Relaxed structures from a DFT study of interstitial H in amorphous In-Ga-Zn oxide (In:Ga:Zn = 5:1:6)

They can include metastable forms and reference structures, such as a clean host or a free molecule. Learned potentials proposed many of the starting structures, and made any amorphous part.

A periodic cell (Ga6HIn30O90Zn36, charge +1), relaxed in r2SCAN:
163
Lattice="12.7649 0 0 0 12.7649 0 0 0 12.7649" pbc="T T T"
In 11.392 0.26 0.052
Zn 3.216 6.697 0.131
O 2.996 4.419 0.253
Zn 7.146 8.374 0.32
Ga 1.848 12.748 0.323
O 7.286 10.444 0.407
O 8.523 6.959 0.531
Zn 10.281 7.816 0.494
O 9.316 12.564 0.546
O 5.614 2.952 0.613
Zn 5.873 4.886 0.587
O 5.133 6.681 0.658
Zn 3.661 2.703 0.761
Zn 9.018 2.447 0.893
O 0.006 4.839 0.922
O 9.602 4.37 0.985
O 11.032 2.062 1.134
Ga 11.335 3.872 1.522
O 10.078 9.53 1.602
O 4.062 9.802 1.624
O 5.407 0.046 1.722
O 2.142 6.679 1.734
Zn 1.883 4.616 1.842
In 0.136 7.083 1.849
O 0.558 9.275 1.816
Zn 6.225 1.99 2.139
In 5.918 10.65 2.127
O 2.082 12.206 2.058
O 11.771 12.316 2.062
O 8.082 1.597 2.301
O 10.858 6.685 2.262
O 6.714 8.591 2.282
O 6.786 5.445 2.415
In 8.862 5.838 2.361
Ga 5.742 7.035 2.369
Zn 8.715 12.525 2.485
O 3.111 2.445 2.659
In 11.82 10.434 2.822
Zn 8.594 9.205 2.919
In 2.494 10.227 2.93
In 3.648 0.418 2.988
In 11.57 1.25 3.234
O 11.653 3.397 3.295
O 7.72 11.008 3.31
Zn 2.824 6.721 3.57
O 2.078 4.884 3.822
O 6.294 2.792 3.936
O 8.893 4.197 3.913
O 4.768 6.824 3.858
O 8.744 7.461 3.927
O 4.163 11.269 3.951
O 0.262 7.242 4.064
O 9.688 0.635 4.16
Zn 8.372 2.216 4.203
Zn 6.899 4.643 4.204
O 0.771 10.584 4.178
In 10.883 7.419 4.267
O 2.736 8.578 4.352
O 10.818 9.536 4.361
O 0.316 1.077 4.644
In 2.821 3.051 4.712
Ga 10.544 3.97 4.672
O 3.792 1.115 4.98
Zn 0.902 8.793 5.029
Zn 0.608 5.322 5.128
O 11.348 5.514 5.13
Zn 7.366 11.067 5.244
In 4.569 8.322 5.331
Zn 0.607 12.098 5.361
In 5.742 1.799 5.68
O 6.554 9.032 5.813
O 10.655 2.668 5.941
O 7.11 5.706 5.861
O 6.231 12.503 5.905
Zn 9.895 12.658 5.923
O 1.234 3.479 6.004
In 8.115 7.604 5.996
In 4.172 11.947 5.981
Zn 12.554 2.132 6.147
O 7.675 2.534 6.317
O 4.44 3.385 6.321
O 10.194 7.824 6.385
O 8.935 10.925 6.363
O 11.665 11.883 6.368
Zn 5.264 5.184 6.486
O 4.052 6.654 6.489
In 10.905 9.86 6.461
O 2.074 11.926 6.678
O 4.153 9.892 6.839
O 0.34 9.125 6.886
Zn 11.158 6.189 6.989
O 0.337 5.776 7.18
Zn 7.88 4.415 7.269
O 9.685 5.149 7.615
In 2.187 9.964 7.703
Zn 10.537 3.316 7.792
O 4.226 0.532 7.872
In 5.998 9.406 7.926
Zn 0.404 7.485 8.044
O 9.583 0.168 8.064
In 8.07 1.561 8.129
In 1.098 3.962 8.086
O 12.273 2.561 8.168
O 6.115 4.566 8.226
Ga 2.384 0.158 8.309
O 8.063 8.912 8.293
Zn 11.564 12.214 8.284
In 4.312 2.795 8.469
In 3.67 6.592 8.501
O 10.74 10.375 8.588
In 8.643 11.005 8.585
O 2.968 4.624 8.659
O 2.183 8.047 8.673
O 2.158 1.927 8.813
O 5.41 7.719 8.936
O 9.087 3.071 9.034
O 6.456 11.133 8.988
O 6.295 1.786 9.097
O 11.583 7.12 9.22
O 2.7 11.292 9.226
O 0.357 12.629 9.263
Zn 5.505 12.755 9.28
Zn 10.036 5.85 9.41
In 6.36 5.713 9.914
In 11.207 8.996 10.049
H 10.572 0.904 10.133
O 8.331 6.356 10.136
Zn 8.168 8.27 10.129
In 0.363 1.786 10.172
O 0.755 3.84 10.442
Zn 1.183 11.286 10.417
O 4.387 3.067 10.543
O 0.43 9.417 10.493
O 4.369 6.047 10.558
Zn 1.763 8.006 10.599
O 8.493 11.432 10.727
O 11.011 1.42 10.828
Zn 9.83 3.071 10.805
In 2.856 4.463 10.897
Zn 4.876 7.978 10.929
O 10.569 4.877 11.082
O 6.612 8.649 11.247
Zn 6.591 10.675 11.205
In 6.319 2.671 11.269
O 1.645 6.241 11.299
O 9.659 8.766 11.373
O 6.227 0.573 11.473
In 12.531 5.47 11.608
O 6.937 4.681 11.675
O 4.787 11.186 11.744
Zn 8.166 0.303 11.762
O 8.405 2.236 11.819
O 3.23 8.387 11.779
Zn 8.762 5.474 12.005
O 11.42 11.014 12.042
O 0.549 0.892 12.179
O 1.747 11.054 12.279
Ga 4.943 0 12.633
O 12.13 7.566 12.594
In 0.125 9.666 12.611
Zn 3.491 10.086 12.583
In 9.364 10.559 12.575
O 3.374 0.951 12.701

A periodic cell (Ga6HIn30O90Zn36, charge +1), relaxed in HSE06:
163
Lattice="12.7649 0 0 0 12.7649 0 0 0 12.7649" pbc="T T T"
In 11.412 0.266 0.083
Zn 3.209 6.682 0.136
O 2.978 4.413 0.243
Zn 7.17 8.372 0.313
Ga 1.855 12.734 0.308
O 7.33 10.444 0.407
O 8.549 6.958 0.52
Zn 10.302 7.824 0.488
O 9.337 12.566 0.54
O 5.605 2.957 0.625
Zn 5.883 4.887 0.589
O 5.118 6.666 0.677
Zn 3.655 2.705 0.769
Zn 9.032 2.442 0.884
O 0.007 4.813 0.938
O 9.621 4.365 0.989
O 11.042 2.056 1.158
Ga 11.339 3.859 1.544
O 10.088 9.54 1.586
O 4.068 9.839 1.646
O 5.384 0.046 1.744
O 2.127 6.667 1.737
O 0.542 9.279 1.802
Zn 1.881 4.611 1.855
In 0.139 7.1 1.853
O 2.082 12.21 2.045
Zn 6.224 1.967 2.135
In 5.939 10.656 2.069
O 11.734 12.318 2.097
O 8.083 1.593 2.283
In 8.879 5.837 2.338
O 10.871 6.68 2.261
O 6.708 8.596 2.255
O 6.806 5.463 2.409
Ga 5.746 7.04 2.369
Zn 8.729 12.529 2.476
O 3.101 2.453 2.669
In 11.832 10.433 2.815
Zn 8.586 9.218 2.868
In 3.62 0.428 2.998
In 2.507 10.249 2.951
In 11.559 1.248 3.261
O 11.652 3.389 3.311
O 7.701 11.013 3.296
Zn 2.832 6.732 3.562
O 2.095 4.89 3.842
O 6.308 2.775 3.94
O 8.911 4.199 3.902
O 4.775 6.853 3.858
O 8.753 7.464 3.867
O 4.095 11.311 3.982
O 0.258 7.247 4.055
O 9.677 0.645 4.167
Zn 8.375 2.22 4.179
Zn 6.916 4.624 4.175
In 10.887 7.419 4.25
O 0.775 10.589 4.156
O 2.742 8.587 4.359
O 10.857 9.524 4.357
O 0.293 1.059 4.658
In 2.837 3.065 4.721
Ga 10.552 3.985 4.679
O 3.797 1.146 4.974
Zn 0.893 8.805 5.012
Zn 0.613 5.332 5.14
O 11.342 5.534 5.136
Zn 7.353 11.101 5.23
In 4.551 8.309 5.358
Zn 0.589 12.078 5.371
In 5.745 1.802 5.681
O 7.11 5.686 5.831
O 6.544 8.983 5.834
O 10.67 2.682 5.938
In 8.087 7.565 5.883
O 6.197 12.509 5.904
Zn 9.881 12.663 5.935
O 1.26 3.475 6.013
In 4.144 11.966 5.982
Zn 12.569 2.154 6.142
O 7.667 2.524 6.336
O 4.456 3.372 6.349
O 10.128 7.833 6.339
In 10.848 9.86 6.445
O 8.911 10.933 6.354
O 11.639 11.86 6.362
Zn 5.278 5.175 6.517
O 4.065 6.645 6.513
O 2.064 11.92 6.686
O 4.166 9.896 6.843
O 0.368 9.133 6.878
Zn 11.134 6.229 6.996
O 0.338 5.767 7.175
Zn 7.896 4.418 7.256
O 9.697 5.136 7.62
In 2.207 9.954 7.697
Zn 10.553 3.314 7.788
O 4.191 0.534 7.854
In 6.021 9.388 7.932
Zn 0.434 7.485 8.007
O 9.547 0.167 8.066
In 1.102 3.971 8.085
In 8.063 1.583 8.15
O 12.297 2.58 8.177
O 6.157 4.586 8.234
Ga 2.354 0.144 8.315
Zn 11.556 12.196 8.275
O 8.069 8.967 8.36
In 4.283 2.77 8.476
In 3.675 6.588 8.514
O 10.729 10.372 8.567
In 8.633 11.018 8.598
O 2.963 4.622 8.663
O 2.196 8.042 8.681
O 2.159 1.909 8.834
O 5.404 7.724 8.943
O 9.114 3.058 9.037
O 6.442 11.125 8.987
O 6.283 1.761 9.101
O 11.529 7.15 9.091
O 2.671 11.279 9.221
Zn 5.496 12.737 9.193
O 0.344 12.633 9.26
Zn 10.024 5.843 9.415
In 6.364 5.706 9.922
In 11.197 8.976 9.992
O 8.323 6.36 10.15
H 10.589 0.904 10.167
In 0.371 1.782 10.176
Zn 8.165 8.276 10.162
Zn 1.153 11.27 10.413
O 4.4 3.083 10.529
O 0.771 3.819 10.464
O 4.376 6.041 10.55
O 0.397 9.396 10.498
Zn 1.758 8.001 10.605
O 8.491 11.442 10.729
O 11.033 1.427 10.846
Zn 9.849 3.067 10.806
In 2.861 4.459 10.895
Zn 4.87 7.976 10.927
O 10.595 4.885 11.081
Zn 6.595 10.684 11.21
In 6.31 2.665 11.286
O 1.632 6.223 11.277
O 6.6 8.656 11.264
O 9.699 8.785 11.365
O 6.241 0.592 11.535
In 12.557 5.417 11.649
O 6.934 4.67 11.671
Zn 8.169 0.312 11.778
O 8.41 2.25 11.812
O 3.225 8.377 11.789
O 4.806 11.181 11.801
Zn 8.764 5.471 11.998
O 11.441 11.04 12.071
O 0.553 0.879 12.178
O 1.737 11.039 12.273
Ga 4.938 0.011 12.65
O 12.152 7.548 12.604
In 0.107 9.657 12.604
Zn 3.483 10.077 12.595
In 9.393 10.575 12.555
O 3.37 0.951 12.699

A periodic cell (Ga6HIn30O90Zn36, net moment 1 μB), relaxed in r2SCAN:
163
Lattice="12.7649 0 0 0 12.7649 0 0 0 12.7649" pbc="T T T"
O 3.424 0.916 0.043
Zn 3.011 6.615 0.207
O 2.938 4.423 0.275
Zn 7.327 8.465 0.348
O 7.331 10.463 0.426
Ga 1.887 12.697 0.356
Zn 10.304 7.826 0.509
Zn 5.881 4.905 0.569
O 5.038 6.683 0.625
O 8.557 6.953 0.553
O 9.36 12.603 0.55
O 5.592 2.987 0.659
Zn 9.045 2.451 0.842
Zn 3.643 2.714 0.772
O 9.58 4.396 1.028
O 12.757 4.838 0.958
O 11.046 2.095 1.186
Ga 11.31 3.905 1.577
O 10.087 9.527 1.626
O 4.11 9.753 1.651
O 5.43 0.021 1.798
O 0.571 9.263 1.845
Zn 1.847 4.551 1.926
O 2.094 6.631 1.862
In 0.107 7.079 1.919
O 11.775 12.334 2.037
Zn 6.237 1.926 2.107
O 2.094 12.135 2.087
In 5.952 10.632 2.175
O 8.106 1.606 2.256
O 6.755 5.48 2.349
Ga 5.712 7.088 2.324
O 6.766 8.583 2.291
In 8.845 5.878 2.423
O 10.854 6.686 2.354
Zn 8.744 12.534 2.482
O 3.014 2.446 2.659
In 11.838 10.462 2.827
In 3.636 0.409 2.973
In 2.522 10.176 2.959
Zn 8.674 9.212 3.05
In 11.571 1.265 3.209
O 7.758 11.011 3.349
O 11.621 3.437 3.359
Zn 2.795 6.693 3.694
O 4.75 6.846 3.814
O 6.283 2.707 3.924
O 2.036 4.86 3.9
O 4.19 11.233 3.945
O 8.842 4.208 3.954
O 8.758 7.43 4.033
Zn 6.757 4.598 4.092
O 9.689 0.689 4.18
Zn 8.349 2.229 4.154
O 0.259 7.238 4.154
O 0.774 10.579 4.21
In 10.896 7.46 4.363
O 2.763 8.581 4.419
O 10.769 9.61 4.36
O 0.33 1.085 4.619
In 2.747 2.995 4.736
Ga 10.498 4.005 4.721
O 3.764 1.071 4.952
Zn 0.932 8.801 5.09
Zn 0.568 5.334 5.225
O 11.277 5.531 5.282
Zn 7.398 11.036 5.292
In 4.633 8.259 5.382
Zn 0.601 12.103 5.39
In 5.698 1.754 5.698
O 6.83 5.649 5.702
O 6.65 8.925 5.881
O 6.213 12.457 5.925
O 10.634 2.727 6.022
O 1.188 3.47 6.048
In 4.163 11.894 5.956
Zn 9.884 12.745 5.971
Zn 12.541 2.095 6.134
In 8.175 7.399 6.162
O 4.358 3.331 6.291
O 7.616 2.52 6.35
Zn 5.079 5.148 6.44
O 3.855 6.617 6.437
O 10.333 7.928 6.424
O 8.957 10.991 6.415
O 11.676 11.996 6.438
In 10.938 9.963 6.497
O 2.096 11.916 6.684
O 0.39 9.167 6.938
O 4.224 9.85 6.881
Zn 7.684 4.409 7.048
Zn 11.014 6.203 7.14
O 0.339 5.775 7.241
O 9 5.795 7.396
In 2.248 9.964 7.73
O 4.218 0.599 7.783
Zn 10.685 3.251 7.873
O 9.554 0.29 8.042
In 6.107 9.32 7.972
O 12.357 2.406 8.148
In 1.124 3.93 8.133
Zn 0.408 7.503 8.066
In 8.118 1.738 8.23
O 6.004 4.443 8.206
Ga 2.363 0.178 8.32
H 11.171 4.881 8.349
O 8.179 8.993 8.428
Zn 11.524 12.41 8.407
In 4.327 2.825 8.501
In 3.744 6.63 8.511
O 5.705 7.409 8.584
O 10.784 10.508 8.636
In 8.678 11.082 8.628
O 2.99 4.657 8.68
O 2.226 8.049 8.705
O 2.207 1.954 8.849
O 9.164 3.363 8.991
O 6.449 11.085 9.026
Zn 5.522 12.695 9.014
O 6.327 1.71 9.184
O 11.52 7.177 9.171
O 2.791 11.315 9.227
Zn 9.923 5.689 9.33
O 0.472 12.621 9.25
In 6.427 5.712 9.798
In 11.199 9.044 10.026
O 8.388 6.34 10.22
Zn 8.209 8.254 10.205
In 0.353 1.76 10.253
O 0.764 3.853 10.415
Zn 1.248 11.253 10.409
O 4.422 6.085 10.525
O 0.449 9.394 10.504
O 4.383 3.061 10.589
Zn 1.824 8.008 10.617
Zn 10.026 2.946 10.769
O 8.493 11.443 10.752
O 11.128 1.404 10.856
In 2.874 4.483 10.895
O 10.574 4.861 11.082
Zn 6.605 10.678 11.209
In 6.316 2.67 11.319
O 1.642 6.235 11.336
O 6.591 8.613 11.278
O 9.699 8.797 11.427
Zn 4.976 7.674 11.533
O 6.902 4.707 11.648
In 12.521 5.453 11.628
Zn 8.266 0.356 11.726
O 6.342 0.628 11.701
O 8.462 2.308 11.749
O 4.825 11.186 11.796
O 3.196 8.335 11.908
Zn 8.775 5.417 12.041
O 11.473 11.021 12.071
O 0.646 0.909 12.253
O 1.79 11.021 12.28
O 12.152 7.542 12.647
In 0.153 9.645 12.623
Zn 3.538 10.062 12.603
In 9.424 10.607 12.602
In 11.421 0.341 12.731
Ga 4.997 12.749 12.692

A periodic cell (Ga6HIn30O90Zn36, net moment 1 μB), relaxed in HSE06:
163
Lattice="12.7649 0 0 0 12.7649 0 0 0 12.7649" pbc="T T T"
O 3.423 0.887 0.028
In 11.451 0.377 0.065
Zn 2.982 6.621 0.203
O 2.942 4.412 0.276
Zn 7.362 8.473 0.331
Zn 10.292 7.864 0.37
O 7.391 10.478 0.399
Ga 1.902 12.66 0.362
O 8.602 6.963 0.547
O 9.394 12.628 0.548
Zn 5.827 4.908 0.59
O 5.008 6.697 0.644
O 5.559 2.99 0.712
Zn 3.615 2.683 0.792
Zn 9.076 2.469 0.857
O 12.739 4.815 0.961
O 9.576 4.402 1.06
O 11.076 2.158 1.316
O 10.108 9.501 1.57
Ga 11.289 3.995 1.715
O 4.143 9.786 1.667
O 2.034 6.646 1.844
O 0.536 9.241 1.836
O 5.413 12.749 1.826
Zn 1.812 4.572 1.869
In 0.054 7.089 1.925
Zn 6.223 1.88 2.114
In 6.011 10.628 2.117
O 2.096 12.093 2.083
O 11.707 12.368 2.123
O 8.097 1.608 2.226
O 6.764 5.504 2.333
Ga 5.726 7.117 2.314
O 6.795 8.594 2.253
In 8.849 5.887 2.413
O 10.905 6.488 2.508
Zn 8.808 12.56 2.48
O 3.047 2.361 2.666
In 11.853 10.472 2.802
In 3.623 0.349 3.005
Zn 8.723 9.222 3.011
In 2.537 10.162 2.968
In 11.581 1.331 3.272
O 7.787 11.019 3.33
O 11.654 3.574 3.5
Zn 2.842 6.688 3.616
O 2.126 4.821 3.821
O 4.768 6.902 3.804
O 6.316 2.689 3.929
O 8.885 4.249 4.048
Zn 6.729 4.581 4.037
O 8.748 7.405 3.97
O 4.116 11.224 4.003
Zn 8.383 2.283 4.078
O 9.689 0.741 4.163
O 0.223 7.152 4.209
O 0.765 10.562 4.186
O 10.775 9.573 4.299
In 10.873 7.411 4.431
O 2.733 8.551 4.386
O 0.391 1.086 4.585
In 2.773 2.955 4.702
Ga 10.513 4.081 4.895
O 3.768 1.063 4.963
Zn 0.623 5.275 5.038
Zn 0.909 8.784 5.058
Zn 7.416 11.174 5.249
In 4.572 8.274 5.398
Zn 0.618 12.091 5.361
O 6.726 5.609 5.65
In 5.694 1.757 5.685
O 11.28 5.571 5.668
O 6.582 8.888 5.893
O 6.176 12.482 5.914
Zn 9.906 0.171 6.004
O 10.687 2.636 6.003
O 1.227 3.507 6.004
In 7.996 7.329 5.999
In 4.144 11.9 5.985
Zn 12.618 2.119 6.088
O 4.344 3.301 6.301
O 10.037 8.099 6.318
O 7.572 2.504 6.423
Zn 4.991 5.127 6.441
In 10.793 10.066 6.393
O 11.664 12.022 6.389
O 3.825 6.631 6.458
O 8.914 11.184 6.462
O 2.071 11.92 6.707
O 0.409 9.159 6.905
O 4.211 9.853 6.887
Zn 7.584 4.394 6.989
H 12.447 5.465 6.979
O 0.562 5.68 7.334
O 8.836 5.808 7.432
Zn 10.591 6.613 7.366
In 2.25 9.951 7.715
O 4.206 0.565 7.793
Zn 10.64 2.541 7.937
O 9.665 0.551 8.042
Zn 0.455 7.513 7.992
In 6.124 9.31 7.977
O 12.478 2.307 8.136
In 1.247 3.761 8.15
O 5.979 4.432 8.238
Ga 2.37 0.147 8.345
In 8.008 1.78 8.31
Zn 11.636 12.332 8.358
In 4.37 2.812 8.546
In 3.729 6.637 8.526
O 8.18 9.075 8.488
O 5.667 7.429 8.633
O 10.764 10.531 8.571
O 3.027 4.64 8.697
O 2.217 8.043 8.719
In 8.667 11.128 8.651
O 2.271 1.921 8.904
O 11.523 7.198 8.947
O 9.272 3.333 8.997
O 6.441 11.082 9.038
Zn 5.46 12.651 9.046
O 2.795 11.272 9.226
O 6.263 1.68 9.272
Zn 9.534 5.284 9.311
O 0.511 12.602 9.3
In 6.341 5.702 9.84
In 11.182 9.012 9.895
Zn 8.187 8.24 10.203
In 0.389 1.715 10.326
O 8.279 6.333 10.261
O 0.787 3.794 10.438
Zn 1.267 11.187 10.416
O 0.385 9.355 10.507
O 4.39 3.09 10.626
O 4.372 6.106 10.553
Zn 1.791 7.978 10.624
O 8.513 11.501 10.737
O 11.177 1.415 10.942
Zn 10.075 2.933 10.86
In 2.866 4.479 10.908
O 10.56 4.862 11.05
Zn 6.618 10.675 11.202
O 1.592 6.202 11.333
O 6.582 8.618 11.301
In 6.284 2.668 11.409
O 9.742 8.839 11.351
Zn 4.953 7.7 11.55
In 12.507 5.363 11.644
O 6.862 4.692 11.681
Zn 8.274 0.385 11.758
O 6.361 0.647 11.802
O 8.463 2.337 11.766
O 4.839 11.176 11.814
O 3.159 8.335 11.914
Zn 8.741 5.412 12.057
O 11.508 11.075 12.152
O 0.661 0.917 12.325
O 1.777 10.987 12.288
In 0.117 9.625 12.616
Zn 3.536 10.055 12.617
In 9.467 10.647 12.565
O 12.133 7.509 12.665
Ga 4.993 12.73 12.719

A periodic cell (Ga6HIn30O90Zn36, charge -1), relaxed in r2SCAN:
163
Lattice="12.7649 0 0 0 12.7649 0 0 0 12.7649" pbc="T T T"
O 3.442 0.938 0.064
Zn 3.012 6.634 0.19
O 2.94 4.428 0.275
Zn 7.322 8.461 0.338
O 7.327 10.457 0.432
Ga 1.895 12.743 0.385
Zn 10.284 7.851 0.532
Zn 5.885 4.907 0.554
O 5.044 6.687 0.609
O 8.55 6.952 0.553
O 9.365 12.6 0.564
O 5.607 2.987 0.67
Zn 3.656 2.738 0.802
Zn 9.044 2.464 0.868
O 12.733 4.927 0.921
O 9.572 4.396 1.061
O 11.059 2.103 1.151
Ga 11.334 3.925 1.519
O 10.073 9.552 1.652
O 4.11 9.749 1.665
O 5.449 0.004 1.801
O 2.087 6.688 1.84
Zn 1.784 4.619 1.864
In 0.082 7.075 1.878
O 0.574 9.284 1.866
O 11.783 12.329 2.035
Zn 6.25 1.913 2.108
O 2.098 12.146 2.107
In 5.956 10.62 2.188
O 8.12 1.599 2.282
O 6.75 5.479 2.337
Ga 5.705 7.085 2.313
O 6.773 8.573 2.292
In 8.844 5.873 2.436
O 10.827 6.74 2.359
Zn 8.75 12.522 2.495
O 3.06 2.408 2.672
In 11.829 10.463 2.856
In 3.665 0.388 2.985
In 2.509 10.171 2.963
Zn 8.67 9.199 3.069
In 11.564 1.271 3.192
O 11.612 3.433 3.318
O 7.759 11 3.365
Zn 2.768 6.708 3.674
O 2.026 4.856 3.847
O 4.72 6.867 3.786
O 6.266 2.667 3.932
O 4.205 11.209 3.945
O 8.825 4.195 3.968
Zn 6.722 4.56 4.056
O 0.26 7.245 4.132
O 8.761 7.427 4.061
O 9.699 0.663 4.191
Zn 8.343 2.207 4.193
O 0.769 10.576 4.231
In 10.903 7.451 4.394
O 2.753 8.59 4.427
O 10.776 9.596 4.399
O 0.307 1.063 4.614
In 2.734 2.987 4.708
Ga 10.501 3.985 4.695
O 3.747 1.04 4.966
Zn 0.926 8.789 5.111
Zn 0.594 5.354 5.208
O 11.285 5.508 5.257
Zn 7.409 11.012 5.314
In 4.628 8.254 5.376
Zn 0.594 12.097 5.408
O 6.739 5.637 5.635
In 5.667 1.731 5.718
O 6.647 8.915 5.879
O 6.214 12.432 5.925
O 10.629 2.714 6.005
O 1.184 3.46 6.02
In 4.165 11.871 5.955
Zn 9.906 12.714 5.981
Zn 12.544 2.074 6.137
In 8.152 7.362 6.17
O 7.597 2.483 6.346
O 4.325 3.324 6.264
Zn 5.013 5.142 6.386
O 3.813 6.625 6.416
O 8.974 10.966 6.43
O 10.376 7.879 6.493
In 10.954 9.924 6.543
O 11.684 11.963 6.477
O 2.101 11.918 6.693
O 4.225 9.848 6.881
Zn 7.6 4.392 6.96
O 0.401 9.156 6.966
Zn 11.026 6.105 7.129
O 0.403 5.817 7.179
O 8.913 5.757 7.331
O 4.242 0.626 7.76
Zn 10.728 3.293 7.845
In 2.252 9.977 7.754
In 6.106 9.319 7.974
O 9.558 0.264 8.057
O 12.379 2.371 8.128
In 1.095 3.969 8.097
Zn 0.442 7.48 8.102
In 8.144 1.74 8.234
O 5.956 4.435 8.182
Ga 2.382 0.198 8.315
H 11.154 4.899 8.37
O 8.171 8.991 8.423
Zn 11.537 12.39 8.444
In 4.314 2.847 8.505
In 3.734 6.625 8.492
O 5.692 7.403 8.557
In 8.695 11.062 8.648
O 2.975 4.662 8.672
O 2.27 8.081 8.719
O 10.802 10.455 8.687
O 2.228 1.962 8.861
O 9.191 3.331 9.018
O 6.453 11.087 9.023
Zn 5.54 12.706 8.99
O 6.347 1.714 9.191
Zn 9.697 5.404 9.246
O 2.845 11.349 9.223
O 0.499 12.623 9.257
O 11.888 7.112 9.55
In 6.391 5.698 9.783
In 11.284 9.023 10.112
In 0.354 1.79 10.22
O 8.338 6.333 10.186
Zn 8.231 8.24 10.192
O 0.727 3.908 10.346
Zn 1.323 11.306 10.434
O 4.406 6.094 10.517
O 0.527 9.479 10.543
O 4.38 3.091 10.595
Zn 1.837 8.034 10.62
O 11.139 1.365 10.832
Zn 10.057 2.92 10.812
O 8.489 11.451 10.763
In 2.829 4.49 10.893
O 10.51 4.84 11.108
Zn 6.606 10.68 11.206
In 6.316 2.67 11.318
In 12.418 5.69 11.348
O 6.599 8.62 11.262
O 1.649 6.263 11.353
O 9.692 8.804 11.424
Zn 4.983 7.682 11.51
O 6.897 4.7 11.638
Zn 8.27 0.363 11.741
O 6.346 0.633 11.71
O 8.468 2.304 11.776
O 4.832 11.193 11.799
O 3.219 8.359 11.905
Zn 8.773 5.427 12.028
O 11.468 11.021 12.077
O 0.656 0.932 12.249
O 1.829 11.07 12.313
O 12.129 7.634 12.637
Zn 3.554 10.074 12.62
In 9.419 10.61 12.607
In 11.43 0.341 12.721
In 0.192 9.704 12.651
Ga 5.002 12.753 12.699

A periodic cell (Ga6HIn30O90Zn36, charge -1), relaxed in HSE06:
163
Lattice="12.7649 0 0 0 12.7649 0 0 0 12.7649" pbc="T T T"
O 3.435 0.939 0.063
Zn 3.009 6.622 0.182
O 2.926 4.417 0.267
Zn 7.338 8.455 0.34
O 7.354 10.459 0.434
Ga 1.896 12.741 0.384
O 8.57 6.945 0.542
Zn 10.295 7.864 0.531
O 9.38 12.601 0.54
Zn 5.891 4.913 0.555
O 5.04 6.686 0.626
O 5.602 2.995 0.68
Zn 3.655 2.739 0.817
Zn 9.061 2.461 0.854
O 12.729 4.926 0.944
O 9.593 4.388 1.062
O 11.072 2.093 1.162
Ga 11.346 3.909 1.526
O 10.067 9.563 1.639
O 4.112 9.798 1.684
O 5.427 0.001 1.814
O 2.073 6.689 1.827
Zn 1.772 4.629 1.86
In 0.077 7.081 1.868
O 0.553 9.287 1.857
Zn 6.252 1.893 2.098
In 5.977 10.625 2.136
O 2.094 12.16 2.108
O 11.739 12.322 2.058
O 8.123 1.587 2.253
O 6.772 5.491 2.334
Ga 5.716 7.083 2.322
O 6.77 8.577 2.278
In 8.864 5.866 2.412
O 10.83 6.753 2.354
Zn 8.775 12.521 2.466
O 3.078 2.405 2.691
In 11.834 10.459 2.855
In 3.65 0.388 3.006
Zn 8.663 9.197 3.043
In 2.518 10.196 2.985
In 11.558 1.26 3.206
O 11.611 3.41 3.321
O 7.749 11.009 3.346
Zn 2.78 6.722 3.643
O 2.046 4.863 3.848
O 4.727 6.882 3.79
O 6.294 2.646 3.931
O 8.841 4.187 3.95
Zn 6.746 4.542 4.033
O 8.767 7.412 4.032
O 4.15 11.244 3.978
O 0.252 7.248 4.119
O 9.689 0.665 4.197
Zn 8.35 2.202 4.154
O 0.769 10.576 4.217
In 10.906 7.452 4.38
O 2.76 8.594 4.422
O 10.788 9.589 4.389
O 0.275 1.039 4.629
In 2.76 3.008 4.712
Ga 10.507 3.984 4.689
O 3.753 1.065 4.974
Zn 0.925 8.791 5.096
Zn 0.602 5.36 5.199
O 11.286 5.511 5.235
Zn 7.439 11.132 5.278
In 4.611 8.244 5.393
Zn 0.588 12.078 5.422
O 6.736 5.593 5.623
In 5.67 1.746 5.713
O 6.627 8.806 5.913
O 6.19 12.457 5.923
O 10.639 2.723 6
O 1.214 3.461 6.018
In 4.15 11.892 5.968
Zn 9.921 12.724 5.997
Zn 12.56 2.101 6.128
In 8.133 7.294 6.098
O 4.335 3.323 6.274
O 7.581 2.467 6.38
Zn 5.016 5.143 6.411
O 8.96 10.976 6.425
O 3.835 6.634 6.46
O 10.36 7.876 6.463
In 10.914 9.911 6.53
O 11.672 11.926 6.481
O 2.101 11.923 6.707
O 4.233 9.859 6.876
Zn 7.587 4.373 6.972
O 0.432 9.158 6.959
Zn 11.021 6.108 7.104
O 0.404 5.81 7.171
O 8.907 5.747 7.3
O 4.232 0.632 7.775
Zn 10.738 3.295 7.838
In 2.273 9.972 7.751
In 6.129 9.298 7.965
O 9.54 0.253 8.071
O 12.401 2.403 8.126
In 1.104 3.979 8.091
Zn 0.467 7.481 8.081
In 8.14 1.732 8.25
O 5.95 4.441 8.201
Ga 2.376 0.193 8.329
H 11.152 4.922 8.37
Zn 11.544 12.339 8.442
In 4.302 2.843 8.514
In 3.732 6.629 8.525
O 8.174 9.018 8.463
O 5.66 7.434 8.646
O 2.974 4.664 8.676
O 2.279 8.085 8.732
O 10.792 10.429 8.676
In 8.688 11.061 8.656
O 2.23 1.952 8.879
O 9.199 3.318 9.004
O 6.448 11.079 8.999
Zn 5.543 12.701 8.975
O 6.36 1.698 9.213
Zn 9.655 5.382 9.224
O 2.821 11.339 9.224
O 0.489 12.634 9.264
O 11.919 7.122 9.54
In 6.367 5.692 9.799
In 11.287 9.007 10.094
In 0.354 1.799 10.216
O 8.313 6.324 10.172
Zn 8.222 8.234 10.21
O 0.735 3.909 10.342
Zn 1.305 11.306 10.441
O 4.394 6.076 10.541
O 4.384 3.1 10.588
Zn 1.829 8.04 10.63
O 0.506 9.481 10.561
Zn 10.055 2.927 10.809
O 8.476 11.452 10.761
O 11.159 1.392 10.853
In 2.82 4.481 10.895
O 10.517 4.854 11.095
Zn 6.605 10.67 11.207
In 6.305 2.67 11.329
In 12.416 5.702 11.316
O 1.639 6.256 11.343
O 6.598 8.617 11.288
O 9.712 8.818 11.412
Zn 4.977 7.681 11.512
O 6.893 4.692 11.635
Zn 8.257 0.365 11.747
O 6.342 0.654 11.756
O 8.464 2.31 11.766
O 4.846 11.19 11.833
O 3.217 8.359 11.912
Zn 8.775 5.43 12.01
O 11.476 11.041 12.096
O 0.659 0.922 12.245
O 1.819 11.067 12.321
O 12.136 7.633 12.633
Zn 3.542 10.075 12.63
In 9.434 10.619 12.588
In 11.441 0.35 12.725
In 0.177 9.711 12.655
Ga 4.99 12.758 12.711
